Relaxed point defects in Th3IrIn5 (P-62m)

Each is one defect in a periodic cell, named by the atoms that it adds and removes. Nearby atoms may have rearranged, and its site needn't be the most stable one. Unless it was free, the lattice is the bulk crystal's, which may come from another functional.

One In vacancy (In29Ir6Th18), relaxed in r2SCAN:
53
Lattice="7.6044 0 -9.2215 -3.8022 6.5856 -9.2215 0 0 27.6646" pbc="T T T"
Ir 3.807 6.555 -13.824
In 2.92 5.012 -11.51
In 3.791 2.155 -6.915
In 0 4.39 -6.928
In 2.909 5.029 -6.919
Th 4.657 0.003 -4.595
Th 1.479 2.568 -4.604
Th -2.318 4.02 -4.604
Th 0.839 6.583 -4.604
In 3.803 2.224 -2.305
In 0 4.39 -2.277
In 2.905 5.034 -2.302
In -2.01 6.585 -2.302
Th 4.656 0.014 -0.007
Ir 7.584 0.007 -0.006
Th 1.452 2.578 0.073
Th -2.296 4.04 0.073
Th 0.844 6.554 0.073
In 1.795 0.005 2.302
In -0.857 1.704 2.302
In 3.843 2.205 2.307
In 2.755 4.992 2.302
In -1.898 6.476 2.302
Th 1.442 2.565 4.536
Th -2.302 4.054 4.536
Th 0.86 6.552 4.536
Ir 7.575 0.011 4.619
Th 5.273 4.032 4.626
In -0.896 1.561 6.898
In 6.683 1.551 6.933
In 3.777 2.181 6.916
In 0 4.39 6.878
In 2.898 5.029 6.898
In -2.002 6.581 6.898
Th 1.46 2.561 9.214
Th -2.314 4.04 9.214
Th 5.264 4.025 9.214
Th 0.854 6.57 9.214
Ir 3.807 6.564 9.216
In -0.839 1.523 11.533
In 6.703 1.552 11.524
In 3.773 2.225 11.528
In 0 4.39 11.539
In 2.903 5.098 11.533
In -2.064 6.55 11.533
Th 1.476 2.551 13.848
In 3.827 2.18 16.138
In 0 4.39 16.148
Ir 0.016 0.014 18.437
Th 1.486 2.546 18.436
Ir 0.024 0.02 23.062
In 1.804 0.022 25.376
In -0.895 1.553 25.363
